Relaxed structures from a DFT study of a neutral Ga atom on In's site in clean InP(001)-2×4 with mixed dimers

They can include metastable forms and reference structures, such as a clean host or a free molecule. Learned potentials proposed many of the starting structures, and made any amorphous part.

A slab (GaH24In81P82), relaxed in r2SCAN+rVV10 with the first 56 atoms held:
188
Lattice="16.6476 0 0 0 16.6476 0 0 0 27.5" pbc="T T F"
H 0.994 0 6
H 3.168 0 6
H 7.33 0 6
H 9.317 0 6
H 11.492 0 6
H 15.654 0 6
H 3.168 4.162 6
H 5.155 4.162 6
H 7.33 4.162 6
H 11.492 4.162 6
H 13.479 4.162 6
H 15.654 4.162 6
H 0.994 8.324 6
H 3.168 8.324 6
H 7.33 8.324 6
H 9.317 8.324 6
H 11.492 8.324 6
H 15.654 8.324 6
H 3.168 12.486 6
H 5.155 12.486 6
H 7.33 12.486 6
H 11.492 12.486 6
H 13.479 12.486 6
H 15.654 12.486 6
P 2.081 0 6.929
P 6.243 0 6.929
P 10.405 0 6.929
P 14.567 0 6.929
P 2.081 4.162 6.929
P 6.243 4.162 6.929
P 10.405 4.162 6.929
P 14.567 4.162 6.929
P 2.081 8.324 6.929
P 6.243 8.324 6.929
P 10.405 8.324 6.929
P 14.567 8.324 6.929
P 2.081 12.486 6.929
P 6.243 12.486 6.929
P 10.405 12.486 6.929
P 14.567 12.486 6.929
In 2.081 2.081 8.4
In 6.243 2.081 8.4
In 10.405 2.081 8.4
In 14.567 2.081 8.4
In 2.081 6.243 8.4
In 6.243 6.243 8.4
In 10.405 6.243 8.4
In 14.567 6.243 8.4
In 2.081 10.405 8.4
In 6.243 10.405 8.4
In 10.405 10.405 8.4
In 14.567 10.405 8.4
In 2.081 14.567 8.4
In 6.243 14.567 8.4
In 10.405 14.567 8.4
In 14.567 14.567 8.4
P 4.174 2.043 9.875
P 12.515 2.044 9.876
P 0.021 2.101 9.87
P 8.344 2.109 9.869
P 0.02 6.215 9.867
P 8.344 6.214 9.868
P 4.176 6.279 9.877
P 12.513 6.279 9.878
P 0.021 10.43 9.87
P 4.174 10.369 9.875
P 8.344 10.435 9.869
P 12.515 10.37 9.877
P 0.02 14.543 9.868
P 8.344 14.539 9.868
P 4.175 14.605 9.877
P 12.514 14.605 9.878
In 8.369 -0.001 11.315
In 4.181 4.159 11.31
In 12.558 4.16 11.312
In 0.045 8.321 11.318
In 8.369 8.324 11.312
In 4.18 12.487 11.31
In 12.559 12.487 11.312
In 0.046 16.644 11.326
In 4.228 0.001 11.4
In 12.607 0.002 11.398
In 0.094 4.158 11.356
In 8.418 4.162 11.367
In 4.229 8.325 11.396
In 12.607 8.325 11.395
In 0.095 12.489 11.358
In 8.418 12.489 11.368
P 6.318 0.005 12.832
P 10.468 0.005 12.787
P 2.135 4.161 12.844
P 6.282 4.156 12.76
P 10.504 4.156 12.806
P 14.652 4.162 12.802
P 2.108 8.315 12.834
P 6.318 8.331 12.828
P 10.468 8.331 12.783
P 2.135 12.492 12.847
P 6.281 12.487 12.76
P 10.505 12.487 12.806
P 14.652 12.493 12.804
P 2.109 16.641 12.842
P 14.678 8.317 12.877
P 14.677 16.643 12.885
In 6.286 6.219 14.247
In 10.494 6.246 14.247
In 2.092 2.085 14.318
In 6.314 2.106 14.272
In 10.465 2.079 14.272
In 14.688 2.111 14.317
In 2.087 6.233 14.328
In 14.693 6.208 14.327
In 2.089 10.407 14.306
In 6.312 10.434 14.265
In 10.468 10.407 14.265
In 14.691 10.434 14.306
In 6.288 14.544 14.258
In 14.686 14.536 14.338
In 2.094 14.56 14.339
In 10.492 14.572 14.258
P 4.211 2.106 15.719
P 8.39 2.118 15.739
P 12.569 2.105 15.719
P 4.204 6.21 15.726
P 8.39 6.216 15.661
P 12.577 6.211 15.725
P 4.206 10.431 15.706
P 12.575 10.429 15.706
P 8.39 10.46 15.727
P 4.211 14.538 15.746
P 8.39 14.544 15.677
P 12.57 14.539 15.745
P 0.066 2.103 15.89
P 0.066 6.223 15.912
P 0.066 10.411 15.88
P 0.067 14.55 15.915
In 4.194 0.013 17.143
In 12.599 0.013 17.144
In 4.172 8.331 17.117
In 8.387 8.311 17.087
In 12.621 8.33 17.119
In 8.388 16.625 17.125
In 4.242 4.15 17.236
In 8.393 4.208 17.22
In 12.528 4.15 17.234
In 4.246 12.462 17.239
In 8.393 12.535 17.234
In 12.523 12.462 17.235
In 0.064 0.017 17.388
In 0.064 8.33 17.392
In 0.071 12.462 17.429
In 0.071 4.153 17.454
P 6.29 8.259 18.499
P 10.494 8.259 18.49
P 10.487 16.58 18.548
P 6.298 16.579 18.557
P 6.349 4.215 18.724
P 10.43 4.215 18.731
P 6.346 12.523 18.739
P 10.433 12.523 18.745
P 2.207 0.062 18.847
P 2.214 8.365 18.845
P 14.578 0.059 18.856
P 2.233 4.121 18.912
P 14.546 4.121 18.902
P 14.571 8.362 18.854
P 2.218 12.422 18.897
P 14.561 12.421 18.886
In 3.24 14.584 19.831
In 13.542 14.578 19.831
In 3.305 6.267 19.861
In 13.475 6.262 19.862
In 6.48 2.015 20.041
In 10.307 2.01 20.04
In 3.467 2.063 20.023
In 13.316 2.065 20.019
In 6.462 10.301 20.023
In 10.324 10.297 20.022
In 3.457 10.369 20.014
In 13.326 10.371 20.009
In 6.155 6.324 20.279
In 10.625 6.329 20.276
In 6.051 14.606 20.312
In 10.731 14.611 20.31
Ga 8.39 7.474 21.195
In 8.39 15.779 21.362
P 8.392 9.778 21.629
P 8.392 1.666 21.704

A slab (GaH24In81P82), relaxed in r2SCAN+rVV10 with the first 56 atoms held:
188
Lattice="16.6476 0 0 0 16.6476 0 0 0 27.5" pbc="T T F"
H 0.994 0 6
H 3.168 0 6
H 7.33 0 6
H 9.317 0 6
H 11.492 0 6
H 15.654 0 6
H 3.168 4.162 6
H 5.155 4.162 6
H 7.33 4.162 6
H 11.492 4.162 6
H 13.479 4.162 6
H 15.654 4.162 6
H 0.994 8.324 6
H 3.168 8.324 6
H 7.33 8.324 6
H 9.317 8.324 6
H 11.492 8.324 6
H 15.654 8.324 6
H 3.168 12.486 6
H 5.155 12.486 6
H 7.33 12.486 6
H 11.492 12.486 6
H 13.479 12.486 6
H 15.654 12.486 6
P 2.081 0 6.929
P 6.243 0 6.929
P 10.405 0 6.929
P 14.567 0 6.929
P 2.081 4.162 6.929
P 6.243 4.162 6.929
P 10.405 4.162 6.929
P 14.567 4.162 6.929
P 2.081 8.324 6.929
P 6.243 8.324 6.929
P 10.405 8.324 6.929
P 14.567 8.324 6.929
P 2.081 12.486 6.929
P 6.243 12.486 6.929
P 10.405 12.486 6.929
P 14.567 12.486 6.929
In 2.081 2.081 8.4
In 6.243 2.081 8.4
In 10.405 2.081 8.4
In 14.567 2.081 8.4
In 2.081 6.243 8.4
In 6.243 6.243 8.4
In 10.405 6.243 8.4
In 14.567 6.243 8.4
In 2.081 10.405 8.4
In 6.243 10.405 8.4
In 10.405 10.405 8.4
In 14.567 10.405 8.4
In 2.081 14.567 8.4
In 6.243 14.567 8.4
In 10.405 14.567 8.4
In 14.567 14.567 8.4
P 4.174 2.044 9.876
P 12.513 2.046 9.879
P 0.022 2.105 9.872
P 8.344 2.111 9.87
P 0.02 6.213 9.866
P 8.344 6.212 9.867
P 4.176 6.277 9.877
P 12.512 6.278 9.878
P 0.021 10.428 9.871
P 4.174 10.367 9.875
P 8.344 10.434 9.869
P 12.514 10.37 9.877
P 0.02 14.542 9.866
P 8.344 14.54 9.867
P 4.176 14.604 9.876
P 12.512 14.606 9.878
In 8.369 0 11.314
In 4.181 4.16 11.313
In 12.554 4.162 11.316
In 0.044 8.317 11.317
In 8.369 8.321 11.309
In 4.181 12.485 11.308
In 12.558 12.488 11.311
In 0.049 16.645 11.322
In 4.23 0.001 11.398
In 12.603 0.002 11.399
In 0.097 4.162 11.363
In 8.418 4.164 11.371
In 4.229 8.323 11.395
In 12.606 8.324 11.394
In 0.095 12.489 11.356
In 8.42 12.489 11.366
P 6.319 0.005 12.832
P 10.464 0.006 12.791
P 6.282 4.157 12.766
P 10.5 4.162 12.815
P 14.65 4.167 12.804
P 2.107 8.308 12.831
P 6.319 8.324 12.826
P 10.466 8.327 12.782
P 2.137 12.492 12.843
P 6.284 12.485 12.757
P 10.504 12.489 12.806
P 14.651 12.494 12.8
P 2.112 16.633 12.841
P 2.14 4.166 12.855
P 14.677 8.315 12.875
P 14.678 16.644 12.876
In 2.092 2.077 14.311
In 6.317 2.105 14.274
In 10.46 2.081 14.276
In 14.686 2.11 14.309
In 2.095 6.238 14.343
In 6.282 6.22 14.255
In 14.686 6.213 14.332
In 10.487 6.252 14.262
In 2.083 10.402 14.295
In 6.318 10.428 14.256
In 10.468 10.405 14.259
In 14.692 10.433 14.3
In 6.285 14.543 14.253
In 14.694 14.54 14.329
In 2.101 14.554 14.343
In 10.49 14.571 14.261
P 4.211 2.092 15.714
P 12.569 2.111 15.713
P 8.38 6.224 15.682
P 12.57 6.221 15.739
P 4.205 10.421 15.683
P 8.394 10.449 15.723
P 12.574 10.431 15.698
P 8.382 14.547 15.679
P 12.579 14.554 15.731
P 8.387 2.124 15.751
P 4.213 6.22 15.753
P 4.219 14.522 15.753
P 0.064 2.091 15.877
P 0.063 6.227 15.913
P 0.065 10.416 15.87
P 0.07 14.545 15.913
In 4.204 0.002 17.144
In 12.605 0.022 17.14
In 8.381 8.317 17.113
In 12.609 8.346 17.13
In 4.18 8.355 17.136
In 8.386 16.627 17.132
In 4.239 4.133 17.231
In 8.387 4.214 17.239
In 12.519 4.15 17.236
In 4.242 12.432 17.232
In 8.387 12.528 17.22
In 12.548 12.474 17.21
In 0.067 0.01 17.385
In 0.057 4.141 17.428
In 0.067 8.341 17.387
In 0.09 12.459 17.433
P 10.488 8.264 18.524
P 10.493 16.589 18.544
P 6.289 8.344 18.567
P 6.3 16.54 18.57
P 6.331 4.215 18.731
P 10.431 4.226 18.745
P 6.346 12.406 18.748
P 10.451 12.568 18.695
P 2.212 0.046 18.843
P 2.207 8.418 18.843
P 14.581 0.064 18.852
P 2.206 4.088 18.89
P 14.551 4.108 18.891
P 14.573 8.393 18.851
P 2.232 12.383 18.901
P 14.567 12.42 18.877
In 3.196 6.27 19.78
In 13.531 6.269 19.828
Ga 6.584 10.308 19.843
In 3.235 14.552 19.8
In 13.554 14.576 19.817
In 3.46 2.049 20.02
In 6.471 1.998 20.035
In 10.29 2.012 20.036
In 13.31 2.062 20.024
In 10.255 10.364 19.96
In 13.297 10.393 20.024
In 3.598 10.37 20.06
In 5.99 6.31 20.301
In 10.714 6.322 20.315
In 6.044 14.528 20.317
In 10.745 14.622 20.307
In 8.331 7.493 21.292
In 8.377 15.746 21.336
P 8.234 10.05 21.504
P 8.38 1.634 21.698

A slab (GaH24In81P82), relaxed in r2SCAN+rVV10 with the first 56 atoms held:
188
Lattice="16.6476 0 0 0 16.6476 0 0 0 27.5" pbc="T T F"
H 0.994 0 6
H 3.168 0 6
H 7.33 0 6
H 9.317 0 6
H 11.492 0 6
H 15.654 0 6
H 3.168 4.162 6
H 5.155 4.162 6
H 7.33 4.162 6
H 11.492 4.162 6
H 13.479 4.162 6
H 15.654 4.162 6
H 0.994 8.324 6
H 3.168 8.324 6
H 7.33 8.324 6
H 9.317 8.324 6
H 11.492 8.324 6
H 15.654 8.324 6
H 3.168 12.486 6
H 5.155 12.486 6
H 7.33 12.486 6
H 11.492 12.486 6
H 13.479 12.486 6
H 15.654 12.486 6
P 2.081 0 6.929
P 6.243 0 6.929
P 10.405 0 6.929
P 14.567 0 6.929
P 2.081 4.162 6.929
P 6.243 4.162 6.929
P 10.405 4.162 6.929
P 14.567 4.162 6.929
P 2.081 8.324 6.929
P 6.243 8.324 6.929
P 10.405 8.324 6.929
P 14.567 8.324 6.929
P 2.081 12.486 6.929
P 6.243 12.486 6.929
P 10.405 12.486 6.929
P 14.567 12.486 6.929
In 2.081 2.081 8.4
In 6.243 2.081 8.4
In 10.405 2.081 8.4
In 14.567 2.081 8.4
In 2.081 6.243 8.4
In 6.243 6.243 8.4
In 10.405 6.243 8.4
In 14.567 6.243 8.4
In 2.081 10.405 8.4
In 6.243 10.405 8.4
In 10.405 10.405 8.4
In 14.567 10.405 8.4
In 2.081 14.567 8.4
In 6.243 14.567 8.4
In 10.405 14.567 8.4
In 14.567 14.567 8.4
P 4.174 2.043 9.875
P 12.515 2.042 9.876
P 0.02 2.102 9.869
P 8.344 2.109 9.869
P 0.02 6.216 9.867
P 8.344 6.214 9.867
P 4.176 6.28 9.877
P 12.513 6.278 9.878
P 0.02 10.432 9.87
P 4.174 10.371 9.875
P 8.344 10.436 9.868
P 12.515 10.371 9.876
P 0.02 14.54 9.868
P 8.344 14.538 9.868
P 4.176 14.603 9.878
P 12.513 14.602 9.88
In 4.182 4.16 11.309
In 12.559 4.158 11.311
In 0.043 8.323 11.317
In 8.37 8.324 11.31
In 4.181 12.486 11.314
In 12.555 12.485 11.317
In 0.046 16.642 11.323
In 8.371 16.646 11.314
In 4.23 0.001 11.399
In 12.606 0.001 11.4
In 0.093 4.16 11.355
In 8.421 4.162 11.366
In 4.229 8.327 11.395
In 12.607 8.327 11.394
In 0.092 12.487 11.362
In 8.419 12.489 11.369
P 6.321 0.004 12.83
P 10.466 0.004 12.79
P 2.135 4.163 12.841
P 6.284 4.157 12.757
P 10.506 4.155 12.805
P 14.652 4.164 12.803
P 2.106 8.32 12.83
P 6.319 8.335 12.825
P 10.468 8.332 12.782
P 2.135 12.494 12.849
P 6.283 12.487 12.763
P 10.501 12.483 12.814
P 14.649 12.487 12.809
P 2.109 16.642 12.838
P 14.677 8.317 12.877
P 14.679 16.637 12.882
In 6.288 6.223 14.241
In 10.5 6.247 14.244
In 2.094 2.085 14.312
In 6.32 2.107 14.267
In 10.464 2.08 14.275
In 14.696 2.106 14.31
In 2.084 6.236 14.32
In 14.69 6.212 14.33
In 2.084 10.407 14.307
In 6.318 10.433 14.268
In 10.46 10.401 14.275
In 14.685 10.428 14.315
In 6.289 14.546 14.258
In 14.683 14.533 14.34
In 2.09 14.564 14.339
In 10.489 14.57 14.262
P 4.216 2.108 15.709
P 8.388 2.126 15.745
P 12.577 2.092 15.707
P 4.203 6.218 15.713
P 8.394 6.222 15.652
P 12.575 6.214 15.733
P 4.207 10.44 15.702
P 8.385 10.446 15.748
P 12.566 10.419 15.716
P 4.209 14.55 15.742
P 8.387 14.546 15.683
P 12.568 14.529 15.748
P 0.073 2.102 15.885
P 0.068 6.226 15.909
P 0.064 10.41 15.885
P 0.064 14.551 15.916
In 4.199 0.023 17.143
In 12.603 0.006 17.142
In 4.172 8.34 17.103
In 8.39 8.292 17.11
In 12.601 8.329 17.143
In 8.386 16.631 17.127
In 12.546 4.136 17.217
In 4.253 4.154 17.216
In 8.402 4.224 17.218
In 4.238 12.474 17.23
In 8.389 12.535 17.239
In 12.517 12.453 17.243
In 0.063 0.018 17.388
In 0.089 4.154 17.445
In 0.059 8.327 17.397
In 0.056 12.463 17.433
P 6.276 8.209 18.518
P 10.484 8.229 18.541
P 10.489 16.567 18.543
P 6.299 16.624 18.564
P 10.454 4.194 18.706
P 6.349 4.296 18.724
P 6.332 12.519 18.727
P 2.209 0.073 18.844
P 2.219 8.364 18.841
P 10.428 12.512 18.753
P 14.578 0.054 18.854
P 2.251 4.138 18.904
P 14.566 4.104 18.886
P 14.568 8.373 18.862
P 2.209 12.435 18.891
P 14.551 12.41 18.894
In 13.517 6.247 19.843
In 3.383 6.278 19.802
In 3.235 14.592 19.827
In 13.542 14.572 19.83
In 10.31 2.002 20.025
In 3.468 2.078 20.012
In 13.322 2.062 20.021
Ga 6.083 6.317 20.049
In 6.428 10.3 20.034
In 10.251 10.291 20.038
In 3.441 10.38 19.997
In 13.293 10.368 20.046
In 6.474 2.073 20.051
In 10.689 6.254 20.311
In 6.047 14.617 20.299
In 10.73 14.606 20.314
In 8.248 7.348 21.226
In 8.386 15.792 21.347
P 8.398 1.681 21.695
P 8.329 9.878 21.68

A slab (GaH24In81P82), relaxed in r2SCAN+rVV10 with the first 56 atoms held:
188
Lattice="16.6476 0 0 0 16.6476 0 0 0 27.5" pbc="T T F"
H 0.994 0 6
H 3.168 0 6
H 7.33 0 6
H 9.317 0 6
H 11.492 0 6
H 15.654 0 6
H 3.168 4.162 6
H 5.155 4.162 6
H 7.33 4.162 6
H 11.492 4.162 6
H 13.479 4.162 6
H 15.654 4.162 6
H 0.994 8.324 6
H 3.168 8.324 6
H 7.33 8.324 6
H 9.317 8.324 6
H 11.492 8.324 6
H 15.654 8.324 6
H 3.168 12.486 6
H 5.155 12.486 6
H 7.33 12.486 6
H 11.492 12.486 6
H 13.479 12.486 6
H 15.654 12.486 6
P 2.081 0 6.929
P 6.243 0 6.929
P 10.405 0 6.929
P 14.567 0 6.929
P 2.081 4.162 6.929
P 6.243 4.162 6.929
P 10.405 4.162 6.929
P 14.567 4.162 6.929
P 2.081 8.324 6.929
P 6.243 8.324 6.929
P 10.405 8.324 6.929
P 14.567 8.324 6.929
P 2.081 12.486 6.929
P 6.243 12.486 6.929
P 10.405 12.486 6.929
P 14.567 12.486 6.929
In 2.081 2.081 8.4
In 6.243 2.081 8.4
In 10.405 2.081 8.4
In 14.567 2.081 8.4
In 2.081 6.243 8.4
In 6.243 6.243 8.4
In 10.405 6.243 8.4
In 14.567 6.243 8.4
In 2.081 10.405 8.4
In 6.243 10.405 8.4
In 10.405 10.405 8.4
In 14.567 10.405 8.4
In 2.081 14.567 8.4
In 6.243 14.567 8.4
In 10.405 14.567 8.4
In 14.567 14.567 8.4
P 4.174 2.042 9.875
P 12.514 2.043 9.877
P 0.02 2.103 9.87
P 8.345 2.108 9.869
P 0.02 6.216 9.866
P 8.344 6.214 9.868
P 4.176 6.279 9.877
P 12.513 6.279 9.879
P 0.021 10.431 9.87
P 4.174 10.37 9.875
P 8.344 10.438 9.869
P 12.514 10.372 9.877
P 0.02 14.539 9.867
P 8.344 14.538 9.869
P 4.176 14.603 9.878
P 12.514 14.603 9.88
In 4.183 4.159 11.309
In 12.557 4.159 11.311
In 0.045 8.321 11.316
In 8.372 8.326 11.309
In 4.18 12.485 11.314
In 12.559 12.486 11.317
In 0.043 16.642 11.321
In 8.368 16.645 11.315
In 4.228 0.001 11.399
In 12.607 0.001 11.4
In 0.093 4.161 11.356
In 8.422 4.161 11.365
In 4.231 8.327 11.394
In 12.605 8.327 11.394
In 0.093 12.487 11.361
In 8.417 12.489 11.371
P 6.317 0.003 12.833
P 10.467 0.005 12.787
P 2.136 4.164 12.842
P 6.286 4.154 12.757
P 10.505 4.158 12.808
P 14.65 4.162 12.801
P 2.108 8.317 12.83
P 6.322 8.336 12.824
P 10.468 8.332 12.784
P 6.281 12.486 12.767
P 10.504 12.486 12.81
P 14.652 12.487 12.811
P 2.106 16.639 12.837
P 14.677 8.319 12.874
P 2.135 12.491 12.85
P 14.679 16.64 12.884
In 6.298 6.222 14.234
In 2.084 2.083 14.308
In 6.314 2.105 14.27
In 10.463 2.079 14.272
In 14.693 2.11 14.315
In 2.092 6.237 14.322
In 10.498 6.248 14.25
In 14.683 6.212 14.321
In 2.084 10.404 14.307
In 6.315 10.432 14.271
In 10.465 10.405 14.27
In 14.692 10.426 14.316
In 6.282 14.546 14.262
In 14.687 14.535 14.339
In 2.091 14.562 14.338
In 10.491 14.572 14.259
P 4.203 2.104 15.706
P 8.387 2.12 15.741
P 12.572 2.099 15.71
P 4.219 6.215 15.71
P 8.393 6.223 15.664
P 12.576 6.218 15.734
P 4.202 10.43 15.707
P 12.571 10.422 15.712
P 8.391 10.453 15.74
P 4.203 14.545 15.749
P 8.387 14.548 15.679
P 12.57 14.536 15.744
P 0.07 2.106 15.892
P 0.063 6.226 15.895
P 0.069 10.402 15.891
P 0.067 14.549 15.919
In 4.187 0.023 17.147
In 12.601 0.011 17.141
In 4.21 8.327 17.111
In 8.4 8.305 17.109
In 12.611 8.334 17.142
In 8.386 16.628 17.129
In 12.539 4.143 17.222
In 4.263 4.151 17.209
In 8.396 4.214 17.219
In 4.232 12.464 17.234
In 8.393 12.538 17.234
In 12.526 12.459 17.234
In 0.069 0.018 17.389
In 0.075 4.168 17.441
In 0.063 8.312 17.397
In 0.07 12.46 17.435
P 10.493 8.246 18.537
P 6.304 8.277 18.529
P 10.489 16.571 18.546
P 6.291 16.587 18.56
P 6.341 4.218 18.712
P 10.443 4.2 18.713
P 6.332 12.547 18.723
P 10.436 12.519 18.74
P 2.234 8.271 18.843
P 2.206 0.093 18.854
P 14.579 0.054 18.852
P 14.558 4.116 18.892
P 2.247 4.216 18.898
P 14.574 8.364 18.866
P 2.215 12.4 18.903
P 14.559 12.415 18.888
Ga 3.2 6.259 19.601
In 3.223 14.587 19.825
In 13.545 14.573 19.827
In 13.492 6.253 19.857
In 6.511 2.027 20.024
In 10.315 2.005 20.031
In 3.48 2.12 20.029
In 13.324 2.063 20.009
In 3.47 10.324 20.015
In 6.484 10.35 20.024
In 10.278 10.307 20.036
In 13.308 10.373 20.024
In 5.84 6.305 20.232
In 10.649 6.277 20.3
In 6.037 14.616 20.316
In 10.734 14.603 20.309
In 8.234 7.395 21.306
In 8.391 15.773 21.351
P 8.404 1.663 21.699
P 8.363 9.937 21.693

A slab (GaH24In81P82), relaxed in r2SCAN+rVV10 with the first 56 atoms held:
188
Lattice="16.6476 0 0 0 16.6476 0 0 0 27.5" pbc="T T F"
H 0.994 0 6
H 3.168 0 6
H 7.33 0 6
H 9.317 0 6
H 11.492 0 6
H 15.654 0 6
H 3.168 4.162 6
H 5.155 4.162 6
H 7.33 4.162 6
H 11.492 4.162 6
H 13.479 4.162 6
H 15.654 4.162 6
H 0.994 8.324 6
H 3.168 8.324 6
H 7.33 8.324 6
H 9.317 8.324 6
H 11.492 8.324 6
H 15.654 8.324 6
H 3.168 12.486 6
H 5.155 12.486 6
H 7.33 12.486 6
H 11.492 12.486 6
H 13.479 12.486 6
H 15.654 12.486 6
P 2.081 0 6.929
P 6.243 0 6.929
P 10.405 0 6.929
P 14.567 0 6.929
P 2.081 4.162 6.929
P 6.243 4.162 6.929
P 10.405 4.162 6.929
P 14.567 4.162 6.929
P 2.081 8.324 6.929
P 6.243 8.324 6.929
P 10.405 8.324 6.929
P 14.567 8.324 6.929
P 2.081 12.486 6.929
P 6.243 12.486 6.929
P 10.405 12.486 6.929
P 14.567 12.486 6.929
In 2.081 2.081 8.4
In 6.243 2.081 8.4
In 10.405 2.081 8.4
In 14.567 2.081 8.4
In 2.081 6.243 8.4
In 6.243 6.243 8.4
In 10.405 6.243 8.4
In 14.567 6.243 8.4
In 2.081 10.405 8.4
In 6.243 10.405 8.4
In 10.405 10.405 8.4
In 14.567 10.405 8.4
In 2.081 14.567 8.4
In 6.243 14.567 8.4
In 10.405 14.567 8.4
In 14.567 14.567 8.4
P 4.177 2.049 9.88
P 0.021 2.105 9.869
P 8.344 2.112 9.869
P 12.513 2.05 9.881
P 0.02 6.215 9.865
P 8.344 6.213 9.866
P 4.177 6.278 9.877
P 12.512 6.278 9.877
P 0.021 10.428 9.869
P 4.175 10.369 9.875
P 8.344 10.436 9.867
P 12.514 10.37 9.876
P 0.02 14.54 9.865
P 8.344 14.536 9.868
P 4.179 14.599 9.88
P 12.511 14.599 9.881
In 8.369 -0.001 11.309
In 4.193 4.166 11.321
In 12.547 4.167 11.322
In 0.045 8.32 11.316
In 8.369 8.323 11.307
In 4.193 12.48 11.32
In 12.547 12.48 11.32
In 0.045 16.644 11.316
In 4.231 0.001 11.394
In 12.605 0.002 11.393
In 0.095 4.162 11.356
In 8.419 4.165 11.369
In 4.231 8.324 11.393
In 12.604 8.325 11.392
In 0.095 12.486 11.355
In 8.419 12.487 11.369
P 6.321 0.006 12.828
P 10.465 0.006 12.783
P 2.138 4.165 12.843
P 6.295 4.174 12.779
P 10.492 4.175 12.825
P 14.649 4.166 12.8
P 2.109 8.314 12.828
P 6.32 8.329 12.823
P 10.466 8.33 12.778
P 2.138 12.491 12.842
P 6.294 12.468 12.778
P 10.492 12.469 12.824
P 14.649 12.492 12.798
P 2.108 16.638 12.83
P 14.677 8.315 12.871
P 14.678 16.639 12.873
In 6.29 14.544 14.25
In 10.489 14.571 14.25
In 2.09 2.079 14.302
In 6.321 2.107 14.266
In 10.458 2.081 14.267
In 14.69 2.106 14.302
In 2.095 6.237 14.326
In 6.312 6.241 14.273
In 14.686 6.212 14.325
In 10.469 6.268 14.273
In 2.096 10.405 14.297
In 6.339 10.41 14.287
In 10.442 10.384 14.287
In 14.685 10.432 14.296
In 14.69 14.537 14.328
In 2.09 14.561 14.329
P 4.209 2.097 15.7
P 8.39 2.14 15.743
P 12.571 2.097 15.7
P 4.213 6.21 15.726
P 12.569 6.212 15.726
P 8.39 6.348 15.741
P 4.213 10.431 15.696
P 12.568 10.43 15.696
P 4.207 14.545 15.729
P 8.39 14.531 15.672
P 12.574 14.546 15.728
P 8.39 10.328 15.804
P 0.066 2.093 15.872
P 0.067 6.222 15.9
P 0.066 10.421 15.858
P 0.066 14.546 15.912
In 4.191 0.013 17.133
In 12.603 0.013 17.134
In 4.25 8.336 17.111
Ga 8.389 8.309 17.091
In 12.545 8.336 17.113
In 8.388 16.627 17.116
In 4.241 4.135 17.215
In 12.529 4.136 17.213
In 8.394 4.255 17.208
In 4.242 12.47 17.214
In 8.394 12.496 17.207
In 12.528 12.47 17.212
In 0.064 0.014 17.381
In 0.071 4.143 17.426
In 0.064 8.341 17.356
In 0.071 12.457 17.427
P 6.43 8.263 18.427
P 10.355 8.264 18.419
P 6.295 16.578 18.546
P 10.489 16.579 18.537
P 6.343 4.202 18.701
P 10.437 4.202 18.708
P 6.342 12.537 18.701
P 10.438 12.537 18.708
P 2.207 0.058 18.838
P 14.578 0.056 18.848
P 2.229 8.385 18.793
P 14.557 8.383 18.804
P 2.222 4.104 18.888
P 14.557 4.103 18.877
P 2.224 12.418 18.889
P 14.556 12.417 18.878
In 3.262 6.271 19.78
In 13.519 6.266 19.781
In 3.242 14.579 19.82
In 13.54 14.574 19.82
In 6.489 2.012 20.026
In 10.299 2.008 20.026
In 3.47 2.059 20.012
In 13.313 2.061 20.009
In 6.508 10.317 19.973
In 10.277 10.313 19.972
In 3.495 10.364 19.966
In 13.288 10.366 19.964
In 6.082 6.316 20.221
In 10.699 6.321 20.219
In 6.053 14.6 20.297
In 10.729 14.605 20.295
In 8.39 7.473 21.325
In 8.391 15.77 21.345
P 8.393 1.658 21.696
P 8.392 10.006 21.675
